Relaxed structures from a DFT study of a Si dangling bond (backed by two Si and one O) near the interface of Al2O3/SiO2 on Si(001)

They can include metastable forms and reference structures, such as a clean host or a free molecule. Learned potentials proposed many of the starting structures, and made any amorphous part.

A periodic cell (Al42H3O119Si118, charge +1), relaxed in r2SCAN:
282
Lattice="10.8885 0 0 0 10.8885 0 -0.3053 0.1939 35.7492" pbc="T T T"
Si 7.063 7.062 0.079
Si 1.069 6.53 0.249
Si 6.568 1.161 0.362
Si 3.607 3.565 0.52
Si 9.802 4.284 0.518
Si 4.266 9.967 0.527
Si 1.965 1.839 0.676
Si 9.188 9.192 0.772
Si 5.454 8.176 1.492
Si 2.704 5.443 1.596
Si 8.158 5.533 1.609
Si 8.155 0.104 1.742
Si 5.448 2.735 1.717
Si 0.112 8.144 1.718
Si 0.133 2.778 1.792
Si 2.877 0.172 2.028
Si 4.114 6.826 2.922
Si 6.831 4.15 2.997
Si 6.801 9.488 3.028
Si 9.61 1.407 3.07
Si 1.421 4.179 3.15
Si 9.513 6.839 3.079
Si 1.411 9.584 3.1
Si 4.251 1.478 3.315
Si 8.212 2.785 4.381
Si 5.463 5.498 4.366
Si 2.793 8.175 4.382
Si 8.187 8.212 4.438
Si 0.029 0.032 4.454
Si 2.794 2.84 4.527
Si 0.017 5.499 4.464
Si 5.561 10.885 4.511
Si 1.409 1.413 5.797
Si 6.919 1.402 5.802
Si 9.553 4.113 5.805
Si 4.154 4.184 5.841
Si 6.823 6.837 5.771
Si 1.416 6.854 5.783
Si 4.138 9.529 5.799
Si 9.557 9.57 5.808
Si 5.521 2.762 7.131
Si 8.193 5.491 7.143
Si 0.054 8.209 7.138
Si 2.772 10.924 7.135
Si 8.238 0.049 7.189
Si 0.05 2.762 7.171
Si 2.764 5.513 7.182
Si 5.492 8.184 7.175
Si 4.149 1.4 8.483
Si 9.601 1.39 8.544
Si 1.414 4.133 8.542
Si 6.842 4.132 8.507
Si 9.583 6.844 8.502
Si 1.419 9.557 8.499
Si 6.864 9.559 8.531
Si 4.114 6.856 8.55
Si 8.226 2.79 9.836
Si 2.82 2.769 9.867
Si 0.051 5.513 9.899
Si 5.462 5.469 9.881
Si 2.753 8.215 9.901
Si 8.248 8.201 9.891
Si 0.074 10.886 9.875
Si 5.46 10.902 9.864
Si 6.837 1.425 11.13
Si 1.479 1.351 11.168
Si 9.567 4.137 11.221
Si 6.84 6.831 11.204
Si 4.116 4.149 11.304
Si 1.408 6.877 11.305
Si 4.111 9.543 11.277
Si 9.648 9.516 11.287
Si 8.227 0.091 12.432
Si 0.135 2.747 12.435
Si 5.533 2.749 12.565
Si 8.164 5.482 12.584
Si 5.486 8.151 12.6
Si 2.75 10.905 12.64
Si 2.737 5.523 12.703
Si 0.098 8.179 12.791
Si 9.627 1.438 13.727
Si 6.883 9.634 13.764
Si 4.142 1.417 13.896
Si 1.298 4.087 13.956
Si 6.878 4.072 13.986
Si 9.51 6.727 14.049
Si 4.178 6.829 14.113
Si 1.478 9.621 14.203
Si 8.676 3.054 15.117
Si 8.393 8.511 15.115
Si 5.429 10.819 15.141
Si 2.926 2.945 15.188
Si 10.348 4.854 15.25
Si 10.582 10.826 15.253
Si 5.259 5.096 15.355
O 9.616 9.529 15.415
Si 3.222 8.537 15.457
O 4.026 4.067 15.617
O 4.408 9.632 15.612
H 6.073 0.531 16.336
O 8.294 2.209 16.489
O 2.332 2.34 16.581
O 7.703 8.34 16.594
O 10.46 0.67 16.715
H -0.141 5.166 16.651
O 5.816 5.351 16.857
O 2.965 8.146 17.042
Si 9.2 1.329 17.529
O 7.9 6.231 18.059
Si 8.092 7.815 18.051
Si 2.577 2.359 18.172
O 3.87 10.387 18.235
Si 6.526 5.399 18.296
O 8.339 0.26 18.362
Si 3.285 8.889 18.447
O 4.151 1.995 18.544
O 9.821 2.433 18.535
O 9.591 8.056 18.615
O 2.296 3.818 18.841
O 1.628 1.266 18.882
O 6.965 3.996 18.968
O 7.092 8.633 19.156
O 1.858 9.027 19.228
Si 4.348 0.588 19.316
O 5.69 6.13 19.424
O 4.221 8.254 19.552
Al 7.62 10.343 19.705
O 5.857 0.231 19.896
Si 9.952 2.708 20.097
Al 5.753 7.705 20.072
Si 9.696 8.001 20.246
O 0.099 3.91 20.304
Si 1.717 4.028 20.348
Al 1.543 1.008 20.582
Si 7.075 3.788 20.571
O 9.195 9.528 20.622
O 3.496 0.677 20.746
O 10.554 1.32 20.841
O 8.536 3.064 20.776
Si 1.569 8.764 20.767
O 2.162 5.42 20.938
O 8.929 6.782 20.885
O 0.281 7.852 20.852
O 5.899 2.807 21.038
O 2.159 2.659 21.237
O 7.819 0.443 21.314
Al 6.266 1.177 21.421
O 1.374 10.256 21.487
O 7.171 5.036 21.629
Al 9.511 10.946 21.66
O 6.069 7.944 21.762
O 2.539 8.151 21.936
Al 3.563 1.909 22.224
Al 8.82 5.612 22.157
Al 2.857 6.378 22.169
O 4.481 5.82 22.496
O 5.161 1.136 22.784
O 9.885 4.51 22.895
Al 6.272 5.95 23.03
Al 2.347 9.907 23.052
Al 5.569 8.605 23.253
O 10.033 10.814 23.264
O 2.601 0.804 23.366
O 3.37 3.141 23.544
O 8.081 6.417 23.562
O 4.044 9.52 23.561
O 2.334 5.802 23.773
Al 4.024 4.748 23.91
O 5.895 4.521 24.037
O 6.416 9.969 24.077
O 0.514 2.433 24.248
Al 4.957 10.988 24.166
O 5.811 7.25 24.299
Al 10.123 3.708 24.372
Al 10.205 1.117 24.481
Al 2.219 2.169 24.515
O -0.135 7.501 24.469
O 1.666 9.416 24.616
Al 1.038 6.241 24.836
Al 9.027 7.174 24.81
O 8.967 2.317 24.873
O 8.85 8.91 25.059
Al -0.125 9.238 25.241
O -0.046 4.92 25.437
Al 7.329 9.586 25.538
Al 3.165 9.388 25.645
O 4.124 4.712 25.691
O 4.192 10.946 25.75
Al 5.962 4.234 25.768
O -0.123 11.017 25.754
O 3.753 7.746 25.887
O 5.797 2.307 25.955
Al 5.395 7.163 26.019
Al 7.645 2.105 26.18
O 2.685 2.167 26.225
O 7.685 0.21 26.297
O 7.651 3.91 26.338
O 1.485 6.533 26.528
O 8.922 6.713 26.553
O 6.232 8.644 26.629
O 6.322 5.828 26.705
Al 4.351 1.694 26.816
O -0.116 9.036 27.071
Al 3.361 4.68 27.239
Al 0.3 5.316 27.219
Al 7.998 5.358 27.302
O 2.531 9.211 27.307
Al 2.661 7.441 27.479
Al 0.194 10.963 27.484
O 1.684 4.207 27.585
O -0.035 2.057 27.701
O 9.666 4.497 27.847
Al 9.637 7.907 27.773
O 8.103 1.889 27.931
Al 1.688 2.392 27.883
O 3.948 6.203 27.924
O 4.219 3.306 27.987
Al 8.118 10.947 28.036
O 1.79 0.562 28.078
O 8.196 8.873 28.239
O 4.386 0.699 28.415
Al 9.471 2.821 28.411
Al 6.413 8.744 28.428
Al 3.06 10.337 28.501
O 10.626 6.586 28.578
O 9.761 10.852 28.702
O 4.643 9.023 28.893
O 6.688 10.692 29.009
O 8.075 5.721 29.337
O 2.332 7.229 29.333
O 6.046 7.124 29.404
Si 5.493 0.686 29.717
O 2.312 2.689 29.722
Al 9.844 5.21 29.673
Al 4.141 6.724 29.656
Al 4.081 3.256 29.752
O 9.314 3.466 30.047
O 5.395 2.195 30.234
O 0.761 4.731 30.176
O 2.856 9.895 30.234
Si 9.956 10.7 30.34
O 4.086 5.005 30.419
Si 7.112 6.472 30.449
Al 1.155 6.541 30.475
Si 4.332 9.225 30.527
O 0.569 0.191 30.603
O 9.774 9.128 30.636
O 8.929 0.813 31.009
Si 1.382 3.381 30.952
O 10.252 6.554 31.033
O 5.167 10.543 30.96
O 4.356 7.792 31.166
O 7.874 7.638 31.264
Al 9.419 2.429 31.474
Al 1.697 10.202 31.506
Si 9.434 7.867 31.566
O 0.249 2.624 31.743
O 6.554 5.603 31.708
O 2.168 6.227 31.862
O 2.631 3.68 31.995
Si 3.31 5.156 31.95
O 1.191 8.624 32.093
O 8.302 2.903 32.654
O 2.393 0.187 32.796
O 4.388 5.434 33.102
O 9.786 8.075 33.136
Si 5.99 5.576 33.255
Si 0.449 8.453 33.516
O 6.525 4.272 34.011
Si 7.681 3.143 34.068
O 0.453 9.918 34.241
O 6.343 6.8 34.298
Si 1.83 10.829 34.258
O 1.108 7.388 34.55
O 6.976 1.845 34.745
H 3.62 3.96 34.837
O 1.431 1.338 34.958
O 8.861 3.631 35.059
O 2.915 9.899 35.06
O 7.92 8.445 35.631
O 5.14 0.253 35.686
O 10.534 5.589 35.654

A periodic cell (Al42H3O119Si118, net moment 1 μB), relaxed in r2SCAN:
282
Lattice="10.8885 0 0 0 10.8885 0 -0.3053 0.1939 35.7492" pbc="T T T"
Si 7.109 7.083 0.081
Si 1.064 6.55 0.277
Si 6.614 1.125 0.403
Si 9.315 9.339 0.423
Si 3.62 3.542 0.53
Si 9.84 4.261 0.529
Si 2.001 1.793 0.635
Si 4.309 9.935 0.55
Si 5.492 8.153 1.518
Si 2.708 5.426 1.595
Si 8.18 5.518 1.598
Si 5.46 2.707 1.726
Si 0.033 8.17 1.673
Si 8.182 10.894 1.735
Si 0.161 2.727 1.776
Si 2.881 0.136 2.021
Si 4.125 6.804 2.92
Si 9.6 1.366 3.039
Si 6.844 4.137 2.986
Si 6.817 9.492 3.042
Si 1.432 4.142 3.142
Si 9.546 6.827 3.058
Si 1.396 9.54 3.064
Si 4.25 1.448 3.312
Si 8.223 2.759 4.362
Si 0.012 5.466 4.447
Si 5.475 5.479 4.362
Si 2.788 8.155 4.365
Si 8.201 8.187 4.42
Si 0.035 10.897 4.429
Si 2.8 2.813 4.526
Si 5.552 10.851 4.514
Si 1.404 1.387 5.788
Si 6.917 1.381 5.785
Si 9.557 4.086 5.796
Si 4.162 4.163 5.834
Si 1.416 6.825 5.764
Si 6.834 6.823 5.762
Si 4.124 9.509 5.798
Si 9.564 9.548 5.792
Si 5.527 2.741 7.124
Si 8.195 5.47 7.133
Si 0.058 8.186 7.124
Si 2.763 10.903 7.133
Si 0.049 2.737 7.165
Si 2.766 5.494 7.17
Si 5.491 8.165 7.164
Si 8.241 10.918 7.172
Si 4.147 1.382 8.474
Si 9.599 1.368 8.537
Si 1.413 4.115 8.53
Si 6.844 4.115 8.5
Si 4.115 6.837 8.542
Si 9.583 6.827 8.491
Si 1.413 9.536 8.495
Si 6.864 9.544 8.518
Si 8.226 2.772 9.83
Si 2.818 2.752 9.858
Si 0.051 5.496 9.89
Si 5.461 5.451 9.874
Si 2.753 8.198 9.894
Si 8.246 8.185 9.881
Si 0.069 10.865 9.871
Si 5.46 10.886 9.856
Si 6.833 1.411 11.125
Si 1.475 1.335 11.16
Si 9.566 4.121 11.216
Si 6.836 6.816 11.196
Si 4.113 4.133 11.297
Si 1.404 6.863 11.299
Si 4.108 9.529 11.271
Si 9.642 9.5 11.284
Si 8.221 0.077 12.427
Si 0.133 2.73 12.432
Si 5.528 2.734 12.561
Si 8.162 5.47 12.577
Si 5.482 8.136 12.594
Si 2.746 10.892 12.635
Si 2.733 5.51 12.696
Si 0.093 8.166 12.787
Si 9.619 1.425 13.725
Si 6.876 9.621 13.758
Si 4.135 1.404 13.896
Si 1.296 4.074 13.951
Si 6.872 4.063 13.979
Si 9.505 6.716 14.047
Si 4.169 6.82 14.11
Si 1.472 9.612 14.202
Si 8.668 3.046 15.109
Si 8.385 8.502 15.111
Si 5.423 10.805 15.137
Si 2.924 2.938 15.187
Si 10.344 4.841 15.244
Si 5.253 5.09 15.347
Si 10.572 10.816 15.253
O 9.606 9.519 15.429
Si 3.214 8.531 15.458
O 4.028 4.054 15.629
O 4.406 9.62 15.627
H 6.07 0.517 16.331
O 8.285 2.205 16.489
O 2.323 2.343 16.586
H 10.74 5.146 16.648
O 7.687 8.339 16.592
O 10.449 0.661 16.721
O 5.812 5.362 16.849
O 2.952 8.15 17.051
Si 9.191 1.329 17.527
O 7.889 6.242 18.076
Si 8.077 7.827 18.051
Si 2.564 2.369 18.175
O 3.849 10.4 18.245
Si 6.51 5.413 18.292
O 8.327 0.272 18.374
O 9.813 2.437 18.532
Si 3.268 8.899 18.45
O 4.137 2.007 18.556
O 9.573 8.078 18.618
O 2.282 3.829 18.845
O 1.614 1.28 18.891
O 6.94 4.008 18.968
O 7.075 8.646 19.157
O 1.841 9.038 19.233
Si 4.329 0.599 19.325
O 5.669 6.145 19.416
O 4.204 8.271 19.563
Al 7.6 10.355 19.712
O 5.837 0.239 19.908
Si 9.934 2.718 20.092
Al 5.737 7.717 20.073
Si 9.676 8.018 20.248
O 0.081 3.921 20.302
Si 1.699 4.04 20.349
Al 1.527 1.023 20.589
Si 7.055 3.798 20.57
O 9.172 9.541 20.635
O 3.48 0.692 20.757
O 10.536 1.333 20.843
O 8.517 3.077 20.769
Si 1.551 8.778 20.773
O 2.142 5.431 20.942
O 8.91 6.794 20.877
O 0.259 7.871 20.859
O 5.881 2.817 21.04
O 2.14 2.674 21.243
O 7.798 0.458 21.324
Al 6.243 1.188 21.433
O 1.359 10.27 21.494
O 7.145 5.046 21.629
Al 9.491 10.964 21.666
O 6.059 7.955 21.764
O 2.519 8.161 21.937
Al 3.544 1.93 22.235
Al 8.793 5.627 22.15
Al 2.84 6.393 22.17
O 4.462 5.832 22.497
O 5.141 1.162 22.799
O 9.852 4.522 22.887
Al 6.248 5.971 23.034
Al 2.339 9.926 23.058
Al 5.561 8.633 23.251
O 10.016 10.847 23.271
O 2.58 0.827 23.375
O 3.348 3.166 23.549
O 8.056 6.444 23.545
O 4.039 9.547 23.525
O 2.318 5.833 23.778
Al 4 4.773 23.924
O 5.87 4.551 24.056
O 6.395 9.998 24.092
O 0.493 2.472 24.246
Al 4.926 11.004 24.175
O 5.788 7.277 24.3
Al 10.102 3.746 24.376
Al 10.185 1.158 24.485
Al 2.196 2.194 24.521
O -0.158 7.536 24.455
O 1.659 9.428 24.62
Al 1.025 6.288 24.84
Al 8.999 7.209 24.791
O 8.949 2.355 24.89
O 8.828 8.949 25.034
Al -0.149 9.276 25.221
O -0.07 4.972 25.422
Al 7.318 9.625 25.55
O -0.114 0.167 25.741
O 4.089 4.727 25.704
Al 3.127 9.397 25.687
Al 5.927 4.261 25.79
O 4.155 10.952 25.758
O 3.743 7.774 25.924
O 5.773 2.321 25.971
Al 5.386 7.202 26.023
Al 7.627 2.136 26.206
O 2.659 2.185 26.228
O 7.689 0.242 26.317
O 7.611 3.938 26.358
O 1.473 6.568 26.531
O 8.85 6.753 26.518
O 6.226 8.674 26.635
O 6.277 5.854 26.727
Al 4.322 1.721 26.832
O -0.156 9.07 27.04
Al 0.269 5.356 27.208
Al 3.323 4.703 27.253
Al 7.975 5.39 27.317
O 2.486 9.219 27.344
Al 0.172 10.988 27.477
O 1.641 4.232 27.57
Al 2.611 7.453 27.552
O -0.067 2.076 27.706
Al 9.596 7.935 27.734
O 9.645 4.522 27.82
Al 1.654 2.422 27.885
O 8.094 1.921 27.958
O 4.185 3.328 27.997
O 3.888 6.213 27.969
O 1.764 0.586 28.083
Al 8.113 10.978 28.064
O 8.177 8.903 28.247
O 4.363 0.717 28.419
Al 9.458 2.87 28.431
Al 6.397 8.758 28.441
O 10.565 6.626 28.499
Al 3.033 10.366 28.511
O 9.767 10.855 28.713
O 4.637 9.039 28.899
O 6.671 10.723 29.014
O 8.076 5.758 29.33
O 6.021 7.124 29.422
O 2.304 7.25 29.426
Si 5.472 0.711 29.722
O 2.264 2.733 29.694
Al 9.894 5.304 29.669
Al 4.121 6.73 29.696
Al 4.042 3.276 29.771
O 9.354 3.556 30.053
O 5.366 2.22 30.232
O 2.833 9.891 30.22
O 0.799 4.845 30.25
O 4.096 5.021 30.445
Si 9.939 10.758 30.36
Si 7.1 6.466 30.459
Si 4.318 9.246 30.532
O 0.556 0.184 30.68
Al 1.213 6.709 30.745
O 9.673 9.217 30.709
O 8.919 0.925 30.94
Si 1.379 3.445 30.95
O 10.241 6.638 31.008
O 5.144 10.569 30.959
O 4.339 7.82 31.189
O 7.834 7.651 31.274
Al 9.429 2.509 31.478
Al 1.686 10.133 31.514
Si 9.383 7.912 31.581
O 0.259 2.675 31.749
O 6.584 5.581 31.722
O 2.689 3.624 31.955
Si 3.369 5.099 32.004
O 2.23 6.173 32.04
O 1.162 8.463 31.966
O 8.301 2.912 32.665
O 2.556 10.943 32.741
O 4.46 5.337 33.135
O 9.787 8.063 33.142
Si 6.051 5.557 33.292
Si 0.469 8.388 33.476
O 0.573 9.903 34.036
Si 7.729 3.119 34.108
O 6.614 4.288 34.076
Si 1.961 10.775 34.209
O 6.347 6.806 34.302
O 1.114 7.366 34.538
O 6.997 1.834 34.77
O 1.548 1.286 34.894
H 3.648 3.937 34.851
O 8.945 3.575 35.062
O 2.971 9.83 35.067
O 7.92 8.445 35.569
O 5.156 0.245 35.699
O 10.557 5.578 35.658

A periodic cell (Al42H3O119Si118, charge +1), relaxed in HSE06:
282
Lattice="10.8885 0 0 0 10.8885 0 -0.3053 0.1939 35.7492" pbc="T T T"
Si 7.067 7.051 0.097
Si 1.072 6.511 0.263
Si 6.572 1.152 0.369
Si 3.607 3.549 0.544
Si 9.813 4.265 0.539
Si 4.282 9.954 0.545
Si 1.974 1.817 0.689
Si 9.183 9.171 0.811
Si 5.464 8.164 1.511
Si 2.705 5.428 1.615
Si 8.164 5.519 1.62
Si 5.45 2.717 1.733
Si 0.12 8.124 1.735
Si 8.156 0.099 1.757
Si 0.146 2.761 1.808
Si 2.888 0.157 2.042
Si 4.119 6.814 2.932
Si 6.835 4.138 3.005
Si 6.807 9.479 3.041
Si 9.616 1.394 3.082
Si 9.518 6.823 3.091
Si 1.419 9.57 3.111
Si 1.428 4.164 3.165
Si 4.257 1.465 3.329
Si 8.217 2.775 4.387
Si 5.467 5.486 4.372
Si 2.799 8.162 4.39
Si 8.194 8.201 4.444
Si 2.801 2.828 4.537
Si 0.02 5.484 4.473
Si 0.035 10.908 4.461
Si 5.567 10.871 4.521
Si 1.412 1.403 5.802
Si 6.924 1.392 5.805
Si 9.556 4.102 5.811
Si 4.159 4.175 5.846
Si 1.419 6.843 5.786
Si 6.826 6.827 5.774
Si 4.14 9.519 5.805
Si 9.562 9.559 5.812
Si 5.526 2.752 7.131
Si 8.195 5.482 7.144
Si 0.058 8.199 7.139
Si 2.775 10.914 7.136
Si 8.242 0.04 7.189
Si 0.053 2.752 7.173
Si 2.767 5.504 7.182
Si 5.496 8.175 7.176
Si 4.152 1.393 8.48
Si 9.604 1.381 8.542
Si 1.417 4.125 8.539
Si 6.845 4.124 8.505
Si 4.117 6.848 8.547
Si 9.586 6.836 8.499
Si 1.422 9.548 8.497
Si 6.867 9.552 8.528
Si 8.229 2.782 9.831
Si 2.824 2.764 9.86
Si 0.055 5.506 9.893
Si 5.463 5.46 9.874
Si 2.757 8.208 9.895
Si 8.25 8.194 9.885
Si 0.075 10.877 9.868
Si 5.464 10.896 9.858
Si 6.838 1.419 11.123
Si 1.481 1.345 11.153
Si 9.57 4.13 11.212
Si 6.839 6.824 11.191
Si 4.118 4.144 11.297
Si 1.411 6.871 11.295
Si 4.114 9.538 11.268
Si 9.649 9.509 11.278
Si 8.226 0.082 12.42
Si 0.14 2.74 12.42
Si 5.535 2.746 12.556
Si 8.165 5.477 12.565
Si 5.486 8.142 12.587
Si 2.751 10.903 12.622
Si 2.74 5.52 12.692
Si 0.101 8.175 12.775
Si 9.627 1.434 13.707
Si 6.882 9.623 13.75
Si 4.138 1.415 13.88
Si 1.302 4.081 13.938
Si 6.881 4.073 13.97
Si 9.512 6.722 14.022
Si 4.177 6.829 14.104
Si 1.478 9.621 14.179
Si 8.681 3.054 15.09
Si 8.4 8.502 15.096
Si 5.425 10.813 15.114
Si 2.931 2.947 15.177
Si 10.348 4.851 15.217
Si 10.581 10.821 15.228
Si 5.264 5.1 15.344
Si 3.214 8.544 15.44
O 9.633 9.511 15.361
O 4.033 4.07 15.583
O 4.404 9.632 15.592
H 6.072 0.529 16.302
O 8.305 2.215 16.465
O 2.344 2.362 16.579
H 10.742 5.166 16.617
O 7.733 8.344 16.583
O 10.443 0.65 16.694
O 5.812 5.348 16.848
O 2.94 8.169 17.023
Si 9.195 1.327 17.508
O 7.89 6.24 18.045
Si 8.094 7.82 18.044
Si 2.59 2.371 18.168
O 3.852 10.394 18.234
O 8.325 0.269 18.342
Si 6.519 5.409 18.288
Si 3.27 8.896 18.432
O 4.159 1.996 18.532
O 9.821 2.423 18.515
O 9.586 8.052 18.622
O 2.318 3.825 18.848
O 1.638 1.282 18.876
O 6.958 4.012 18.968
O 7.092 8.641 19.139
O 1.853 9.025 19.228
Si 4.341 0.593 19.309
O 5.691 6.145 19.413
O 4.216 8.25 19.516
Al 7.615 10.352 19.688
O 5.847 0.23 19.887
Si 9.956 2.707 20.073
Al 5.745 7.721 20.056
O 0.108 3.903 20.281
Si 1.722 4.024 20.346
Si 9.686 8.013 20.251
Al 1.546 1.014 20.572
Si 7.082 3.793 20.567
O 9.182 9.54 20.615
O 3.497 0.693 20.739
O 10.554 1.32 20.818
O 8.548 3.082 20.755
Si 1.568 8.768 20.767
O 2.16 5.41 20.949
O 8.93 6.793 20.897
O 0.27 7.877 20.858
O 5.914 2.808 21.034
O 2.154 2.658 21.238
O 7.81 0.455 21.289
Al 6.253 1.175 21.409
O 1.39 10.262 21.486
O 7.168 5.035 21.634
Al 9.497 10.964 21.645
O 6.046 7.981 21.74
O 2.534 8.146 21.928
Al 3.556 1.911 22.227
Al 8.812 5.617 22.159
Al 2.855 6.377 22.171
O 4.477 5.82 22.507
O 5.153 1.138 22.777
O 9.872 4.519 22.902
Al 6.265 5.94 23.043
Al 2.345 9.911 23.055
Al 5.565 8.614 23.244
O 10.008 10.857 23.25
O 2.606 0.807 23.374
O 3.36 3.145 23.544
O 8.071 6.424 23.558
O 4.038 9.519 23.55
O 2.33 5.814 23.777
Al 4.013 4.752 23.92
O 5.88 4.526 24.056
O 6.398 9.978 24.082
Al 4.932 10.988 24.157
O 0.508 2.443 24.253
O 5.806 7.26 24.29
Al 10.123 3.721 24.376
Al 10.192 1.135 24.484
Al 2.212 2.173 24.515
O -0.141 7.512 24.48
O 1.665 9.418 24.617
Al 1.038 6.256 24.841
Al 9.017 7.188 24.8
O 8.968 2.341 24.895
O 8.843 8.924 25.046
Al -0.131 9.247 25.244
O -0.05 4.942 25.431
Al 7.327 9.605 25.536
O 4.106 4.708 25.699
Al 3.154 9.389 25.659
O 4.176 10.948 25.744
O -0.123 11.026 25.744
Al 5.94 4.237 25.787
O 3.762 7.759 25.913
O 5.787 2.31 25.972
Al 5.405 7.181 26.01
Al 7.637 2.116 26.197
O 2.673 2.168 26.223
O 7.689 0.222 26.304
O 7.622 3.915 26.363
O 1.497 6.533 26.53
O 8.884 6.728 26.533
O 6.24 8.654 26.626
O 6.302 5.838 26.709
Al 4.335 1.698 26.816
O -0.135 9.051 27.061
Al 3.337 4.684 27.243
Al 0.29 5.329 27.21
Al 7.986 5.37 27.301
O 2.515 9.209 27.319
Al 2.657 7.441 27.502
Al 0.18 10.978 27.479
O 1.662 4.209 27.578
O -0.044 2.058 27.709
Al 9.615 7.916 27.744
O 9.656 4.505 27.833
O 8.108 1.892 27.942
Al 1.678 2.399 27.88
O 3.925 6.194 27.949
O 4.192 3.306 27.989
Al 8.119 10.951 28.045
O 1.777 0.567 28.078
O 8.19 8.888 28.239
O 4.37 0.696 28.412
Al 9.468 2.838 28.416
Al 6.409 8.754 28.426
O 10.595 6.597 28.527
Al 3.042 10.343 28.506
O 9.765 10.848 28.711
O 4.639 9.023 28.892
O 6.676 10.7 29
O 8.077 5.735 29.338
O 6.049 7.136 29.417
O 2.327 7.232 29.367
Si 5.477 0.685 29.708
O 2.294 2.708 29.713
Al 9.864 5.251 29.652
Al 4.14 6.723 29.67
Al 4.064 3.257 29.753
O 9.34 3.507 30.045
O 5.374 2.192 30.224
O 0.782 4.775 30.199
O 2.85 9.892 30.238
O 4.097 5.005 30.431
Si 9.955 10.731 30.352
Si 7.119 6.477 30.454
Si 4.328 9.227 30.52
O 0.569 0.191 30.635
Al 1.194 6.57 30.565
O 9.735 9.18 30.692
Si 1.387 3.409 30.949
O 8.936 0.87 30.984
O 10.276 6.602 31.007
O 5.16 10.545 30.951
O 4.354 7.8 31.168
O 7.887 7.629 31.275
Al 9.434 2.47 31.472
Al 1.692 10.179 31.518
Si 9.438 7.886 31.576
O 0.26 2.657 31.745
O 6.564 5.613 31.718
O 2.207 6.21 31.927
O 2.655 3.664 31.98
Si 3.344 5.133 31.967
O 1.18 8.586 32.085
O 8.328 2.906 32.674
O 2.406 11.027 32.812
O 4.422 5.388 33.12
O 9.793 8.05 33.15
Si 6.018 5.572 33.268
Si 0.455 8.425 33.524
O 6.578 4.287 34.03
Si 7.706 3.134 34.086
O 0.473 9.887 34.244
O 6.343 6.798 34.317
Si 1.847 10.799 34.275
O 1.11 7.366 34.563
O 6.974 1.846 34.754
H 3.627 3.958 34.867
O 1.445 1.305 34.975
O 8.881 3.591 35.093
O 2.928 9.877 35.084
O 5.154 0.236 35.7
O 10.537 5.573 35.674
O 7.925 8.433 35.657
